Relaxed crystal structures

BaSbO2I (Cmcm), relaxed in r2SCAN+rVV10:
{"group": "Cmcm", "cell": {"a": 6.03, "b": 14.198, "c": 5.642}, "sites": [["Ba", "4c", 0, 0.1075, 0.25], ["Sb", "4c", 0, 0.4369, 0.25], ["O", "8e", 0.2875, 0, 0], ["I", "4c", 0, 0.7499, 0.25]]}

BaBiO2I (P4/nmm), relaxed in r2SCAN+rVV10:
{"group": "P4/nmm", "origin": 2, "cell": {"a": 4.279, "c": 13.047}, "sites": [["Bi", "2c", 0.25, 0.25, 0.0776], ["O", "4f", 0.75, 0.25, 0.1331], ["Ba", "2c", 0.25, 0.25, 0.7405], ["I", "2c", 0.25, 0.25, 0.3896]]}

BaBiO2Br (P4/nmm), relaxed in r2SCAN+rVV10:
{"group": "P4/nmm", "origin": 2, "cell": {"a": 4.24, "c": 11.842}, "sites": [["Bi", "2c", 0.25, 0.25, 0.0877], ["O", "4f", 0.75, 0.25, 0.1509], ["Ba", "2c", 0.25, 0.25, 0.7079], ["Br", "2c", 0.25, 0.25, 0.4026]]}

BaSbO2I (P4/nmm), relaxed in r2SCAN+rVV10:
{"group": "P4/nmm", "origin": 2, "cell": {"a": 3.98, "c": 14.908}, "sites": [["Sb", "2c", 0.25, 0.25, 0.0896], ["O", "4f", 0.75, 0.25, 0.1426], ["Ba", "2c", 0.25, 0.25, 0.7371], ["I", "2c", 0.25, 0.25, 0.394]]}

BaSbO2Cl (P4/nmm), relaxed in r2SCAN+rVV10:
{"group": "P4/nmm", "origin": 2, "cell": {"a": 3.934, "c": 12.76}, "sites": [["Sb", "2c", 0.25, 0.25, 0.106], ["O", "4f", 0.75, 0.25, 0.1699], ["Ba", "2c", 0.25, 0.25, 0.6886], ["Cl", "2c", 0.25, 0.25, 0.4143]]}

BaSbO2Br (P4/nmm), relaxed in r2SCAN+rVV10:
{"group": "P4/nmm", "origin": 2, "cell": {"a": 3.944, "c": 13.69}, "sites": [["Sb", "2c", 0.25, 0.25, 0.0985], ["O", "4f", 0.75, 0.25, 0.1577], ["Ba", "2c", 0.25, 0.25, 0.7105], ["Br", "2c", 0.25, 0.25, 0.4055]]}

BaPbOI2 (C2/m), relaxed in r2SCAN+rVV10:
{"group": "I2/m", "cell": {"a": 7.68, "b": 6.565, "c": 13.399, "beta": 96.07}, "sites": [["Pb", "4i", 0.1828, 0, 0.0825], ["Ba", "4i", 0.3431, 0, 0.6018], ["O", "4g", 0, 0.2323, 0], ["I", "4i", 0.147, 0, 0.3472], ["I", "4i", 0.3308, 0, 0.8625]]}

BaSnOI2 (C2/m), relaxed in r2SCAN+rVV10:
{"group": "I2/m", "cell": {"a": 9.042, "b": 6.168, "c": 12.453, "beta": 109.51}, "sites": [["Sn", "4i", 0.1845, 0, 0.0784], ["Ba", "4i", 0.4499, 0, 0.6474], ["O", "4g", 0, 0.2213, 0], ["I", "4i", 0.1373, 0, 0.3472], ["I", "4i", 0.2911, 0, 0.8724]]}

BaPbOI2 (C2/m), relaxed in r2SCAN+rVV10:
{"group": "I2/m", "cell": {"a": 8.682, "b": 6.107, "c": 13.423, "beta": 105.23}, "sites": [["Pb", "4i", 0.1975, 0, 0.0731], ["Ba", "4i", 0.4322, 0, 0.6329], ["O", "4g", 0, 0.2392, 0], ["I", "4i", 0.1347, 0, 0.3154], ["I", "4i", 0.3137, 0, 0.8689]]}

BaAsO2I (Cmcm), relaxed in r2SCAN+rVV10:
{"group": "Cmcm", "cell": {"a": 5.943, "b": 14.749, "c": 5.299}, "sites": [["Ba", "4c", 0, 0.11, 0.25], ["As", "4c", 0, 0.4488, 0.25], ["O", "8e", 0.2963, 0, 0], ["I", "4c", 0, 0.7416, 0.25]]}
